Relaxed crystal structures

WTe2 (R3m), relaxed in HSE06+D3:
{"group": "R3m", "cell": {"a": 3.453, "c": 20.248}, "sites": [["W", "3a", 0, 0, 0], ["Te", "3a", 0, 0, 0.2444], ["Te", "3a", 0, 0, 0.4226]]}

MoTe2 (R3m), relaxed in HSE06+D3:
{"group": "R3m", "cell": {"a": 3.449, "c": 20.133}, "sites": [["Mo", "3a", 0, 0, 0], ["Te", "3a", 0, 0, 0.2445], ["Te", "3a", 0, 0, 0.4225]]}

ZrCl2 (R3m), relaxed in HSE06+D3:
{"group": "R3m", "cell": {"a": 3.345, "c": 18.899}, "sites": [["Zr", "3a", 0, 0, 0], ["Cl", "3a", 0, 0, 0.2434], ["Cl", "3a", 0, 0, 0.4233]]}

WSe2 (R3m), relaxed in HSE06+D3:
{"group": "R3m", "cell": {"a": 3.242, "c": 18.769}, "sites": [["W", "3a", 0, 0, 0], ["Se", "3a", 0, 0, 0.2447], ["Se", "3a", 0, 0, 0.4221]]}

ZrI2 (R3m), relaxed in HSE06+D3:
{"group": "R3m", "cell": {"a": 3.715, "c": 21.393}, "sites": [["Zr", "3a", 0, 0, 0], ["I", "3a", 0, 0, 0.2432], ["I", "3a", 0, 0, 0.4235]]}
